Relaxed structures from a DFT study of an adlayer of SiF on Rh(111)

They can include metastable forms and reference structures, such as a clean host or a free molecule. Learned potentials proposed many of the starting structures, and made any amorphous part.

A slab (FRh64Si), relaxed in rev-vdW-DF2 with the first 32 atoms held:
66
Lattice="10.7803 0 0 -5.3901 9.336 0 0 0 25" pbc="T T F"
Rh 0 1.556 6
Rh 2.695 1.556 6
Rh 5.39 1.556 6
Rh 8.085 1.556 6
Rh -1.347 3.89 6
Rh 1.347 3.89 6
Rh 4.043 3.89 6
Rh 6.738 3.89 6
Rh -2.695 6.224 6
Rh 0 6.224 6
Rh 2.695 6.224 6
Rh 5.39 6.224 6
Rh -4.043 8.558 6
Rh -1.348 8.558 6
Rh 1.348 8.558 6
Rh 4.043 8.558 6
Rh 1.347 0.778 8.2
Rh 4.043 0.778 8.2
Rh 6.738 0.778 8.2
Rh 9.433 0.778 8.2
Rh 0 3.112 8.2
Rh 2.695 3.112 8.2
Rh 5.39 3.112 8.2
Rh 8.085 3.112 8.2
Rh -1.347 5.446 8.2
Rh 1.347 5.446 8.2
Rh 4.043 5.446 8.2
Rh 6.738 5.446 8.2
Rh -2.695 7.78 8.2
Rh 0 7.78 8.2
Rh 2.695 7.78 8.2
Rh 5.39 7.78 8.2
Rh 2.698 0.007 10.366
Rh 5.383 0.004 10.385
Rh 8.072 0.007 10.366
Rh 10.774 0.003 10.37
Rh 1.348 2.334 10.37
Rh 4.038 2.328 10.366
Rh 6.732 2.327 10.37
Rh 9.421 2.334 10.37
Rh -0.006 4.678 10.37
Rh 2.689 4.672 10.37
Rh 5.384 4.669 10.365
Rh 8.078 4.672 10.368
Rh -1.344 7.01 10.37
Rh 1.335 7.009 10.365
Rh 4.035 7.007 10.365
Rh 6.734 7.006 10.365
Rh -0.013 1.561 12.534
Rh 2.661 1.576 12.536
Rh 8.094 1.572 12.537
Rh -1.355 3.894 12.531
Rh 1.336 3.898 12.534
Rh 4.03 3.906 12.536
Rh 6.731 3.905 12.537
Rh -2.712 6.222 12.536
Rh -0.01 6.208 12.537
Rh 2.689 6.219 12.537
Rh 5.382 6.229 12.527
Rh -4.063 8.561 12.536
Rh 4.044 8.566 12.537
Rh 5.377 1.643 12.597
Rh -1.429 8.526 12.597
Rh 1.414 8.519 12.596
Si 5.385 0.003 14.198
F 5.387 -0.001 15.797

A slab (FRh64Si), relaxed in rev-vdW-DF2 with the first 32 atoms held:
66
Lattice="10.7803 0 0 -5.3901 9.336 0 0 0 25" pbc="T T F"
Rh 0 1.556 6
Rh 2.695 1.556 6
Rh 5.39 1.556 6
Rh 8.085 1.556 6
Rh -1.347 3.89 6
Rh 1.347 3.89 6
Rh 4.043 3.89 6
Rh 6.738 3.89 6
Rh -2.695 6.224 6
Rh 0 6.224 6
Rh 2.695 6.224 6
Rh 5.39 6.224 6
Rh -4.043 8.558 6
Rh -1.348 8.558 6
Rh 1.348 8.558 6
Rh 4.043 8.558 6
Rh 1.347 0.778 8.2
Rh 4.043 0.778 8.2
Rh 6.738 0.778 8.2
Rh 9.433 0.778 8.2
Rh 0 3.112 8.2
Rh 2.695 3.112 8.2
Rh 5.39 3.112 8.2
Rh 8.085 3.112 8.2
Rh -1.347 5.446 8.2
Rh 1.347 5.446 8.2
Rh 4.043 5.446 8.2
Rh 6.738 5.446 8.2
Rh -2.695 7.78 8.2
Rh 0 7.78 8.2
Rh 2.695 7.78 8.2
Rh 5.39 7.78 8.2
Rh 0.002 0.003 10.368
Rh 2.697 0.008 10.38
Rh 5.378 0.007 10.377
Rh 8.073 0.004 10.369
Rh 1.338 2.34 10.351
Rh 4.037 2.329 10.38
Rh 6.735 2.339 10.354
Rh 9.428 2.337 10.37
Rh -0.005 4.671 10.37
Rh 2.694 4.665 10.368
Rh 5.381 4.665 10.37
Rh 8.08 4.671 10.369
Rh -4.045 7.011 10.37
Rh -1.353 7.002 10.354
Rh 1.338 7.01 10.369
Rh 4.036 7.006 10.362
Rh -0.014 1.561 12.53
Rh 8.079 1.563 12.531
Rh -1.358 3.896 12.533
Rh 1.336 3.9 12.53
Rh 4.032 3.918 12.547
Rh 6.732 3.897 12.529
Rh -2.704 6.226 12.529
Rh -0.009 6.226 12.531
Rh 2.688 6.228 12.527
Rh 5.381 6.229 12.528
Rh -4.072 8.553 12.547
Rh 1.359 8.551 12.548
Rh 4.035 8.563 12.527
Rh 2.63 1.593 12.615
Rh 5.432 1.585 12.609
Rh -1.352 8.507 12.609
Si 4.029 0.786 14.242
F 4.027 0.788 15.84

A slab (F4Rh64Si4), relaxed in rev-vdW-DF2 with the first 32 atoms held:
72
Lattice="10.7803 0 0 -5.3901 9.336 0 0 0 25" pbc="T T F"
Rh 0 1.556 6
Rh 2.695 1.556 6
Rh 5.39 1.556 6
Rh 8.085 1.556 6
Rh -1.347 3.89 6
Rh 1.347 3.89 6
Rh 4.043 3.89 6
Rh 6.738 3.89 6
Rh -2.695 6.224 6
Rh 0 6.224 6
Rh 2.695 6.224 6
Rh 5.39 6.224 6
Rh -4.043 8.558 6
Rh -1.348 8.558 6
Rh 1.348 8.558 6
Rh 4.043 8.558 6
Rh 1.347 0.778 8.2
Rh 4.043 0.778 8.2
Rh 6.738 0.778 8.2
Rh 9.433 0.778 8.2
Rh 0 3.112 8.2
Rh 2.695 3.112 8.2
Rh 5.39 3.112 8.2
Rh 8.085 3.112 8.2
Rh -1.347 5.446 8.2
Rh 1.347 5.446 8.2
Rh 4.043 5.446 8.2
Rh 6.738 5.446 8.2
Rh -2.695 7.78 8.2
Rh 0 7.78 8.2
Rh 2.695 7.78 8.2
Rh 5.39 7.78 8.2
Rh 10.772 0.008 10.374
Rh -1.348 2.335 10.388
Rh 1.335 2.34 10.368
Rh 4.039 2.325 10.365
Rh 6.737 2.341 10.367
Rh -2.684 4.674 10.389
Rh -0.008 4.67 10.406
Rh 2.671 4.669 10.361
Rh 5.397 4.669 10.364
Rh -4.04 7.012 10.353
Rh -1.348 7.002 10.389
Rh 1.335 7.01 10.377
Rh 4.034 7.018 10.37
Rh -2.692 9.33 10.379
Rh -0.015 9.327 10.363
Rh 2.7 9.334 10.374
Rh 5.388 1.574 12.531
Rh 1.388 3.878 12.538
Rh 4.043 3.89 12.53
Rh 6.683 3.895 12.537
Rh 5.383 6.221 12.531
Rh 4.034 8.55 12.549
Rh 0.051 1.527 12.612
Rh 8.012 1.537 12.59
Rh 2.699 1.633 12.592
Rh -2.768 6.237 12.61
Rh 2.77 6.179 12.588
Rh -4.121 8.516 12.579
Rh -1.322 8.562 12.624
Rh 1.332 8.629 12.588
Rh -1.36 3.893 12.725
Rh 0.006 6.218 12.712
Si 2.623 0.027 14.217
Si 1.496 7.075 14.248
Si 9.414 2.183 14.264
Si -1.466 5.528 14.327
F 2.607 0.012 15.814
F 1.528 7.103 15.845
F 9.412 2.131 15.861
F -1.496 5.568 15.921

A slab (F4Rh64Si4), relaxed in rev-vdW-DF2 with the first 32 atoms held:
72
Lattice="10.7803 0 0 -5.3901 9.336 0 0 0 25" pbc="T T F"
Rh 0 1.556 6
Rh 2.695 1.556 6
Rh 5.39 1.556 6
Rh 8.085 1.556 6
Rh -1.347 3.89 6
Rh 1.347 3.89 6
Rh 4.043 3.89 6
Rh 6.738 3.89 6
Rh -2.695 6.224 6
Rh 0 6.224 6
Rh 2.695 6.224 6
Rh 5.39 6.224 6
Rh -4.043 8.558 6
Rh -1.348 8.558 6
Rh 1.348 8.558 6
Rh 4.043 8.558 6
Rh 1.347 0.778 8.2
Rh 4.043 0.778 8.2
Rh 6.738 0.778 8.2
Rh 9.433 0.778 8.2
Rh 0 3.112 8.2
Rh 2.695 3.112 8.2
Rh 5.39 3.112 8.2
Rh 8.085 3.112 8.2
Rh -1.347 5.446 8.2
Rh 1.347 5.446 8.2
Rh 4.043 5.446 8.2
Rh 6.738 5.446 8.2
Rh -2.695 7.78 8.2
Rh 0 7.78 8.2
Rh 2.695 7.78 8.2
Rh 5.39 7.78 8.2
Rh -0.001 0.001 10.386
Rh 2.687 0.004 10.371
Rh 8.078 0.006 10.371
Rh 1.358 2.329 10.375
Rh 4.035 2.34 10.371
Rh 6.737 2.335 10.386
Rh 9.424 2.338 10.371
Rh -2.685 4.662 10.375
Rh -0.007 4.674 10.371
Rh 2.694 4.669 10.386
Rh 5.381 4.672 10.371
Rh -1.348 7.003 10.386
Rh 1.339 7.006 10.371
Rh 4.053 6.997 10.375
Rh 6.73 7.008 10.371
Rh 0.01 9.33 10.375
Rh 2.691 1.56 12.541
Rh -1.352 3.893 12.541
Rh 5.386 6.227 12.541
Rh 1.343 8.561 12.541
Rh 5.324 1.53 12.602
Rh 8.124 1.534 12.622
Rh -0.01 1.629 12.6
Rh 1.281 3.865 12.601
Rh 4.082 3.869 12.622
Rh 6.727 3.963 12.6
Rh -2.761 6.198 12.601
Rh 0.039 6.202 12.622
Rh 2.685 6.297 12.6
Rh -4.004 8.536 12.622
Rh 3.976 8.533 12.601
Rh -1.358 8.631 12.6
Si 10.749 0.02 14.227
Si 6.707 2.354 14.227
Si 2.664 4.688 14.227
Si -1.379 7.023 14.227
F 10.75 0.022 15.823
F 6.71 2.356 15.823
F 2.666 4.69 15.823
F -1.377 7.025 15.823

A slab (F4Rh64Si4), relaxed in rev-vdW-DF2 with the first 32 atoms held:
72
Lattice="10.7803 0 0 -5.3901 9.336 0 0 0 25" pbc="T T F"
Rh 0 1.556 6
Rh 2.695 1.556 6
Rh 5.39 1.556 6
Rh 8.085 1.556 6
Rh -1.347 3.89 6
Rh 1.347 3.89 6
Rh 4.043 3.89 6
Rh 6.738 3.89 6
Rh -2.695 6.224 6
Rh 0 6.224 6
Rh 2.695 6.224 6
Rh 5.39 6.224 6
Rh -4.043 8.558 6
Rh -1.348 8.558 6
Rh 1.348 8.558 6
Rh 4.043 8.558 6
Rh 1.347 0.778 8.2
Rh 4.043 0.778 8.2
Rh 6.738 0.778 8.2
Rh 9.433 0.778 8.2
Rh 0 3.112 8.2
Rh 2.695 3.112 8.2
Rh 5.39 3.112 8.2
Rh 8.085 3.112 8.2
Rh -1.347 5.446 8.2
Rh 1.347 5.446 8.2
Rh 4.043 5.446 8.2
Rh 6.738 5.446 8.2
Rh -2.695 7.78 8.2
Rh 0 7.78 8.2
Rh 2.695 7.78 8.2
Rh 5.39 7.78 8.2
Rh 0.002 4.683 10.349
Rh 5.381 4.673 10.337
Rh 2.683 9.327 10.349
Rh 2.692 0.002 10.398
Rh -1.338 2.328 10.364
Rh 1.353 2.335 10.393
Rh 4.027 2.333 10.391
Rh 6.72 2.331 10.364
Rh -2.701 4.684 10.364
Rh 2.688 4.678 10.386
Rh -4.049 7.016 10.391
Rh -1.354 7.016 10.366
Rh 1.355 6.998 10.385
Rh 4.03 7.003 10.386
Rh -0.016 9.335 10.366
Rh 5.392 9.331 10.393
Rh -0.064 1.593 12.549
Rh 5.422 1.565 12.543
Rh 8.073 1.572 12.526
Rh -1.368 3.892 12.526
Rh 6.745 3.886 12.519
Rh -2.688 6.192 12.543
Rh 1.267 3.903 12.596
Rh 4.116 3.894 12.581
Rh -0.077 6.189 12.577
Rh 5.423 6.158 12.581
Rh -1.31 8.536 12.613
Rh 1.339 8.642 12.577
Rh 3.991 8.621 12.596
Rh 2.687 1.598 12.733
Rh 2.742 6.197 12.697
Rh -4.083 8.544 12.733
Si 1.26 7.053 14.22
Si 2.695 3.343 14.273
Si 5.191 7.664 14.273
Si -2.615 9.29 14.314
F 1.212 7.08 15.817
F 2.695 3.415 15.868
F 5.128 7.629 15.868
F -2.562 9.259 15.909

A slab (F4Rh64Si4), relaxed in rev-vdW-DF2 with the first 32 atoms held:
72
Lattice="10.7803 0 0 -5.3901 9.336 0 0 0 25" pbc="T T F"
Rh 0 1.556 6
Rh 2.695 1.556 6
Rh 5.39 1.556 6
Rh 8.085 1.556 6
Rh -1.347 3.89 6
Rh 1.347 3.89 6
Rh 4.043 3.89 6
Rh 6.738 3.89 6
Rh -2.695 6.224 6
Rh 0 6.224 6
Rh 2.695 6.224 6
Rh 5.39 6.224 6
Rh -4.043 8.558 6
Rh -1.348 8.558 6
Rh 1.348 8.558 6
Rh 4.043 8.558 6
Rh 1.347 0.778 8.2
Rh 4.043 0.778 8.2
Rh 6.738 0.778 8.2
Rh 9.433 0.778 8.2
Rh 0 3.112 8.2
Rh 2.695 3.112 8.2
Rh 5.39 3.112 8.2
Rh 8.085 3.112 8.2
Rh -1.347 5.446 8.2
Rh 1.347 5.446 8.2
Rh 4.043 5.446 8.2
Rh 6.738 5.446 8.2
Rh -2.695 7.78 8.2
Rh 0 7.78 8.2
Rh 2.695 7.78 8.2
Rh 5.39 7.78 8.2
Rh 2.689 0.018 10.365
Rh 5.402 0.012 10.359
Rh 8.085 0.007 10.386
Rh 10.767 0.011 10.376
Rh 1.35 2.331 10.376
Rh 4.038 2.343 10.378
Rh 6.735 2.327 10.378
Rh 9.403 2.31 10.392
Rh -0.003 4.665 10.366
Rh 2.697 4.676 10.4
Rh 5.378 4.673 10.372
Rh 8.09 4.657 10.359
Rh -1.341 7.002 10.362
Rh 1.36 6.998 10.366
Rh 4.043 7.015 10.399
Rh 6.719 7 10.357
Rh 2.681 1.55 12.547
Rh -1.351 3.91 12.538
Rh -2.686 6.224 12.528
Rh -0.035 6.226 12.531
Rh 5.409 6.227 12.535
Rh -1.361 8.552 12.531
Rh 5.3 1.515 12.591
Rh -0.01 1.641 12.592
Rh 1.278 3.878 12.602
Rh 4.092 3.867 12.636
Rh 6.745 3.988 12.565
Rh 2.681 6.282 12.625
Rh -3.951 8.506 12.572
Rh 1.251 8.512 12.559
Rh 4.082 8.53 12.709
Rh 8.07 1.585 12.792
Si 0.228 0.076 14.239
Si 2.674 4.66 14.238
Si 6.502 2.526 14.257
Si 2.559 9.113 14.29
F 0.275 0.115 15.835
F 6.398 2.583 15.849
F 2.67 4.658 15.835
F 2.482 9.035 15.883

A slab (F6Rh64Si6), relaxed in rev-vdW-DF2 with the first 32 atoms held:
76
Lattice="10.7803 0 0 -5.3901 9.336 0 0 0 25" pbc="T T F"
Rh 0 1.556 6
Rh 2.695 1.556 6
Rh 5.39 1.556 6
Rh 8.085 1.556 6
Rh -1.347 3.89 6
Rh 1.347 3.89 6
Rh 4.043 3.89 6
Rh 6.738 3.89 6
Rh -2.695 6.224 6
Rh 0 6.224 6
Rh 2.695 6.224 6
Rh 5.39 6.224 6
Rh -4.043 8.558 6
Rh -1.348 8.558 6
Rh 1.348 8.558 6
Rh 4.043 8.558 6
Rh 1.347 0.778 8.2
Rh 4.043 0.778 8.2
Rh 6.738 0.778 8.2
Rh 9.433 0.778 8.2
Rh 0 3.112 8.2
Rh 2.695 3.112 8.2
Rh 5.39 3.112 8.2
Rh 8.085 3.112 8.2
Rh -1.347 5.446 8.2
Rh 1.347 5.446 8.2
Rh 4.043 5.446 8.2
Rh 6.738 5.446 8.2
Rh -2.695 7.78 8.2
Rh 0 7.78 8.2
Rh 2.695 7.78 8.2
Rh 5.39 7.78 8.2
Rh -0.006 0.01 10.367
Rh 5.376 0.005 10.361
Rh -1.344 2.336 10.375
Rh 1.348 2.344 10.386
Rh 4.036 2.338 10.401
Rh 6.727 2.344 10.361
Rh -2.693 4.677 10.396
Rh -0.009 4.673 10.392
Rh 2.687 4.663 10.386
Rh 5.392 4.669 10.377
Rh -4.038 7 10.361
Rh -1.354 6.996 10.396
Rh 1.348 6.998 10.375
Rh 4.031 7.002 10.367
Rh -2.695 9.334 10.377
Rh 2.701 9.333 10.367
Rh 5.423 1.537 12.531
Rh 4.04 8.56 12.539
Rh 0.021 1.521 12.61
Rh 8.027 1.528 12.582
Rh 1.337 3.896 12.594
Rh 6.759 3.852 12.603
Rh 2.736 6.223 12.61
Rh 5.373 6.296 12.569
Rh -4.114 8.537 12.569
Rh -1.304 8.558 12.603
Rh 1.342 8.622 12.582
Rh 2.705 1.551 12.724
Rh -1.347 3.89 12.701
Rh 4.052 3.884 12.723
Rh 0 6.223 12.701
Rh -2.75 6.256 12.66
Si 9.399 2.193 14.267
Si 2.591 3.172 14.338
Si 5.518 4.785 14.262
Si -1.431 5.494 14.335
Si 1.453 7.101 14.267
Si -2.733 9.166 14.262
F 9.4 2.159 15.863
F 2.529 3.208 15.932
F 5.573 4.827 15.858
F -1.441 5.499 15.93
F 1.483 7.116 15.863
F -2.741 9.096 15.857

A slab (F6Rh64Si6), relaxed in rev-vdW-DF2 with the first 32 atoms held:
76
Lattice="10.7803 0 0 -5.3901 9.336 0 0 0 25" pbc="T T F"
Rh 0 1.556 6
Rh 2.695 1.556 6
Rh 5.39 1.556 6
Rh 8.085 1.556 6
Rh -1.347 3.89 6
Rh 1.347 3.89 6
Rh 4.043 3.89 6
Rh 6.738 3.89 6
Rh -2.695 6.224 6
Rh 0 6.224 6
Rh 2.695 6.224 6
Rh 5.39 6.224 6
Rh -4.043 8.558 6
Rh -1.348 8.558 6
Rh 1.348 8.558 6
Rh 4.043 8.558 6
Rh 1.347 0.778 8.2
Rh 4.043 0.778 8.2
Rh 6.738 0.778 8.2
Rh 9.433 0.778 8.2
Rh 0 3.112 8.2
Rh 2.695 3.112 8.2
Rh 5.39 3.112 8.2
Rh 8.085 3.112 8.2
Rh -1.347 5.446 8.2
Rh 1.347 5.446 8.2
Rh 4.043 5.446 8.2
Rh 6.738 5.446 8.2
Rh -2.695 7.78 8.2
Rh 0 7.78 8.2
Rh 2.695 7.78 8.2
Rh 5.39 7.78 8.2
Rh -1.336 2.332 10.347
Rh -0.002 4.678 10.35
Rh 2.698 0.001 10.38
Rh 5.389 0.008 10.39
Rh 1.353 2.336 10.388
Rh 4.034 2.342 10.395
Rh 6.714 2.329 10.375
Rh 2.697 4.674 10.388
Rh 5.382 4.671 10.376
Rh 8.071 4.681 10.363
Rh -1.357 7.013 10.361
Rh 1.358 7.001 10.374
Rh 4.036 7.003 10.388
Rh 6.728 7.008 10.401
Rh -5.389 9.333 10.385
Rh 2.674 9.334 10.37
Rh -0.051 1.588 12.541
Rh -1.353 3.885 12.517
Rh -2.664 6.189 12.537
Rh 5.38 1.555 12.627
Rh 8.136 1.575 12.583
Rh 1.269 3.909 12.615
Rh 6.811 3.861 12.601
Rh -0.07 6.189 12.569
Rh 2.701 6.217 12.622
Rh -1.332 8.517 12.589
Rh 4.019 8.597 12.601
Rh 2.676 1.572 12.698
Rh 4.03 3.881 12.681
Rh 5.401 6.227 12.699
Rh -4.058 8.555 12.714
Rh 1.341 8.571 12.702
Si 6.796 0.907 14.295
Si 2.57 3.197 14.317
Si 5.505 4.585 14.291
Si 1.274 6.883 14.267
Si 5.257 7.836 14.327
Si -2.58 9.281 14.304
F 6.796 0.945 15.892
F 2.558 3.226 15.913
F 5.525 4.552 15.888
F 1.264 6.84 15.864
F 5.205 7.845 15.923
F -2.522 9.264 15.9

A slab (F6Rh64Si6), relaxed in rev-vdW-DF2 with the first 32 atoms held:
76
Lattice="10.7803 0 0 -5.3901 9.336 0 0 0 25" pbc="T T F"
Rh 0 1.556 6
Rh 2.695 1.556 6
Rh 5.39 1.556 6
Rh 8.085 1.556 6
Rh -1.347 3.89 6
Rh 1.347 3.89 6
Rh 4.043 3.89 6
Rh 6.738 3.89 6
Rh -2.695 6.224 6
Rh 0 6.224 6
Rh 2.695 6.224 6
Rh 5.39 6.224 6
Rh -4.043 8.558 6
Rh -1.348 8.558 6
Rh 1.348 8.558 6
Rh 4.043 8.558 6
Rh 1.347 0.778 8.2
Rh 4.043 0.778 8.2
Rh 6.738 0.778 8.2
Rh 9.433 0.778 8.2
Rh 0 3.112 8.2
Rh 2.695 3.112 8.2
Rh 5.39 3.112 8.2
Rh 8.085 3.112 8.2
Rh -1.347 5.446 8.2
Rh 1.347 5.446 8.2
Rh 4.043 5.446 8.2
Rh 6.738 5.446 8.2
Rh -2.695 7.78 8.2
Rh 0 7.78 8.2
Rh 2.695 7.78 8.2
Rh 5.39 7.78 8.2
Rh -1.353 2.346 10.351
Rh 4.037 2.346 10.351
Rh 1.343 2.35 10.38
Rh 6.733 2.35 10.38
Rh -2.697 4.67 10.395
Rh -0.002 4.669 10.395
Rh 2.693 4.67 10.395
Rh 5.388 4.669 10.395
Rh -1.348 6.998 10.4
Rh 1.344 7.005 10.383
Rh 4.042 6.998 10.4
Rh 6.734 7.005 10.383
Rh -2.691 9.327 10.363
Rh -0.003 9.328 10.363
Rh 2.699 9.327 10.363
Rh 5.387 9.329 10.363
Rh -1.359 8.608 12.538
Rh 4.031 8.609 12.538
Rh -0.062 1.53 12.575
Rh 2.744 1.528 12.573
Rh 5.328 1.529 12.575
Rh 8.134 1.529 12.573
Rh -1.353 3.852 12.599
Rh 1.343 3.91 12.634
Rh 4.037 3.852 12.6
Rh 6.733 3.91 12.635
Rh -4.052 8.629 12.598
Rh 1.338 8.629 12.598
Rh -2.693 6.24 12.716
Rh -0.019 6.24 12.706
Rh 2.697 6.24 12.716
Rh 5.371 6.24 12.706
Si 1.343 2.257 14.224
Si 6.732 2.257 14.225
Si -1.357 5.311 14.327
Si 4.033 5.311 14.328
Si -4.054 7.156 14.31
Si 1.336 7.157 14.31
F 1.346 2.247 15.822
F 6.733 2.246 15.822
F -1.354 5.255 15.922
F 4.038 5.256 15.923
F -4.059 7.205 15.906
F 1.33 7.205 15.906

A slab (F6Rh64Si6), relaxed in rev-vdW-DF2 with the first 32 atoms held:
76
Lattice="10.7803 0 0 -5.3901 9.336 0 0 0 25" pbc="T T F"
Rh 0 1.556 6
Rh 2.695 1.556 6
Rh 5.39 1.556 6
Rh 8.085 1.556 6
Rh -1.347 3.89 6
Rh 1.347 3.89 6
Rh 4.043 3.89 6
Rh 6.738 3.89 6
Rh -2.695 6.224 6
Rh 0 6.224 6
Rh 2.695 6.224 6
Rh 5.39 6.224 6
Rh -4.043 8.558 6
Rh -1.348 8.558 6
Rh 1.348 8.558 6
Rh 4.043 8.558 6
Rh 1.347 0.778 8.2
Rh 4.043 0.778 8.2
Rh 6.738 0.778 8.2
Rh 9.433 0.778 8.2
Rh 0 3.112 8.2
Rh 2.695 3.112 8.2
Rh 5.39 3.112 8.2
Rh 8.085 3.112 8.2
Rh -1.347 5.446 8.2
Rh 1.347 5.446 8.2
Rh 4.043 5.446 8.2
Rh 6.738 5.446 8.2
Rh -2.695 7.78 8.2
Rh 0 7.78 8.2
Rh 2.695 7.78 8.2
Rh 5.39 7.78 8.2
Rh 2.691 0.004 10.368
Rh 5.385 0.007 10.386
Rh 8.079 0.004 10.358
Rh 1.352 2.344 10.388
Rh 4.053 2.328 10.377
Rh 6.73 2.339 10.384
Rh -1.345 2.353 10.368
Rh -2.696 4.671 10.374
Rh -0.001 4.666 10.399
Rh 2.68 4.652 10.408
Rh 5.375 4.671 10.387
Rh -4.043 7.003 10.395
Rh -1.352 7.003 10.377
Rh 1.333 7.001 10.355
Rh 4.038 6.996 10.386
Rh 5.389 9.334 10.368
Rh 4.026 8.589 12.546
Rh -0.053 1.526 12.576
Rh 2.747 1.537 12.566
Rh 8.145 1.519 12.587
Rh -1.409 3.869 12.615
Rh 4.052 3.863 12.595
Rh 6.736 3.95 12.569
Rh -2.659 6.205 12.618
Rh -0.001 6.302 12.59
Rh 2.663 6.271 12.587
Rh -1.411 8.54 12.576
Rh 1.418 8.531 12.585
Rh -4.063 8.624 12.622
Rh 5.355 6.236 12.741
Rh 5.383 1.568 12.758
Rh 1.365 3.904 12.839
Si 1.376 2.07 14.276
Si 6.925 2.478 14.261
Si -0.19 4.83 14.289
Si 3.863 5.37 14.295
Si -3.941 7.07 14.284
Si -0.029 9.119 14.258
F 1.377 1.939 15.867
F 7.006 2.546 15.855
F -0.297 4.9 15.88
F 3.805 5.331 15.889
F -3.885 7.093 15.879
F -0.035 9.012 15.851

A slab (F8Rh64Si8), relaxed in rev-vdW-DF2 with the first 32 atoms held:
80
Lattice="10.7803 0 0 -5.3901 9.336 0 0 0 25" pbc="T T F"
Rh 0 1.556 6
Rh 2.695 1.556 6
Rh 5.39 1.556 6
Rh 8.085 1.556 6
Rh -1.347 3.89 6
Rh 1.347 3.89 6
Rh 4.043 3.89 6
Rh 6.738 3.89 6
Rh -2.695 6.224 6
Rh 0 6.224 6
Rh 2.695 6.224 6
Rh 5.39 6.224 6
Rh -4.043 8.558 6
Rh -1.348 8.558 6
Rh 1.348 8.558 6
Rh 4.043 8.558 6
Rh 1.347 0.778 8.2
Rh 4.043 0.778 8.2
Rh 6.738 0.778 8.2
Rh 9.433 0.778 8.2
Rh 0 3.112 8.2
Rh 2.695 3.112 8.2
Rh 5.39 3.112 8.2
Rh 8.085 3.112 8.2
Rh -1.347 5.446 8.2
Rh 1.347 5.446 8.2
Rh 4.043 5.446 8.2
Rh 6.738 5.446 8.2
Rh -2.695 7.78 8.2
Rh 0 7.78 8.2
Rh 2.695 7.78 8.2
Rh 5.39 7.78 8.2
Rh 5.387 0.006 10.381
Rh 8.073 0.007 10.386
Rh 10.774 0 10.381
Rh -1.344 2.332 10.368
Rh 1.344 2.34 10.381
Rh 4.03 2.341 10.386
Rh 6.731 2.334 10.381
Rh -2.699 4.674 10.381
Rh -0.013 4.675 10.386
Rh 2.688 4.668 10.381
Rh 5.394 4.666 10.368
Rh -1.354 7.002 10.381
Rh 1.351 7 10.368
Rh 4.039 7.008 10.381
Rh 6.725 7.009 10.386
Rh -2.691 9.334 10.368
Rh 0.018 1.546 12.593
Rh 5.378 1.563 12.601
Rh 1.336 3.897 12.601
Rh 6.755 3.88 12.594
Rh -2.707 6.231 12.601
Rh 2.713 6.214 12.594
Rh -1.33 8.548 12.594
Rh 4.031 8.565 12.601
Rh 8.079 1.55 12.685
Rh 2.697 1.565 12.687
Rh -1.345 3.899 12.687
Rh 4.036 3.883 12.685
Rh -0.007 6.218 12.686
Rh 5.392 6.233 12.686
Rh -4.049 8.552 12.685
Rh 1.35 8.567 12.686
Si 6.639 0.836 14.326
Si -1.25 2.277 14.305
Si 2.596 3.171 14.326
Si 5.486 4.611 14.305
Si -1.447 5.504 14.326
Si 1.445 6.946 14.305
Si 5.291 7.838 14.326
Si -2.598 9.278 14.305
F 6.612 0.849 15.923
F -1.215 2.256 15.902
F 2.57 3.19 15.923
F 5.519 4.592 15.902
F -1.476 5.523 15.923
F 1.483 6.925 15.902
F 5.262 7.853 15.923
F -2.561 9.254 15.902

A slab (F8Rh64Si8), relaxed in rev-vdW-DF2 with the first 32 atoms held:
80
Lattice="10.7803 0 0 -5.3901 9.336 0 0 0 25" pbc="T T F"
Rh 0 1.556 6
Rh 2.695 1.556 6
Rh 5.39 1.556 6
Rh 8.085 1.556 6
Rh -1.347 3.89 6
Rh 1.347 3.89 6
Rh 4.043 3.89 6
Rh 6.738 3.89 6
Rh -2.695 6.224 6
Rh 0 6.224 6
Rh 2.695 6.224 6
Rh 5.39 6.224 6
Rh -4.043 8.558 6
Rh -1.348 8.558 6
Rh 1.348 8.558 6
Rh 4.043 8.558 6
Rh 1.347 0.778 8.2
Rh 4.043 0.778 8.2
Rh 6.738 0.778 8.2
Rh 9.433 0.778 8.2
Rh 0 3.112 8.2
Rh 2.695 3.112 8.2
Rh 5.39 3.112 8.2
Rh 8.085 3.112 8.2
Rh -1.347 5.446 8.2
Rh 1.347 5.446 8.2
Rh 4.043 5.446 8.2
Rh 6.738 5.446 8.2
Rh -2.695 7.78 8.2
Rh 0 7.78 8.2
Rh 2.695 7.78 8.2
Rh 5.39 7.78 8.2
Rh 2.684 -0.001 10.367
Rh 5.388 0.015 10.386
Rh 8.087 0.011 10.384
Rh 1.348 2.334 10.361
Rh 4.055 2.328 10.386
Rh 6.751 2.343 10.419
Rh 9.434 2.325 10.367
Rh -0.029 4.656 10.353
Rh 2.694 4.671 10.37
Rh 5.397 4.671 10.383
Rh 8.073 4.675 10.368
Rh -1.35 7.008 10.364
Rh 1.35 7.005 10.367
Rh 4.036 7.001 10.39
Rh 6.727 7 10.385
Rh 5.383 9.333 10.385
Rh 5.404 1.572 12.541
Rh 2.66 6.21 12.541
Rh 0.047 1.548 12.555
Rh -1.312 3.917 12.636
Rh 1.317 3.926 12.573
Rh 0.017 6.187 12.568
Rh -2.682 6.275 12.551
Rh 2.711 1.573 12.685
Rh 8.063 1.57 12.737
Rh 4.005 3.874 12.68
Rh 5.367 6.225 12.706
Rh 1.315 8.54 12.679
Rh 4.028 8.543 12.72
Rh -4.048 8.556 12.68
Rh -1.33 8.567 12.698
Rh 6.736 3.865 12.758
Si 2.702 0.014 14.336
Si -1.114 2.35 14.281
Si 2.52 3.191 14.316
Si -2.566 4.875 14.283
Si -0.023 7.599 14.317
Si 5.298 4.62 14.357
Si 5.394 7.782 14.364
Si 2.6 9.297 14.358
F 2.704 0.022 15.932
F -0.981 2.349 15.877
F 2.478 3.193 15.912
F -2.496 4.998 15.879
F -0.039 7.556 15.913
F 5.218 4.634 15.953
F 5.411 7.791 15.96
F 2.562 9.232 15.954
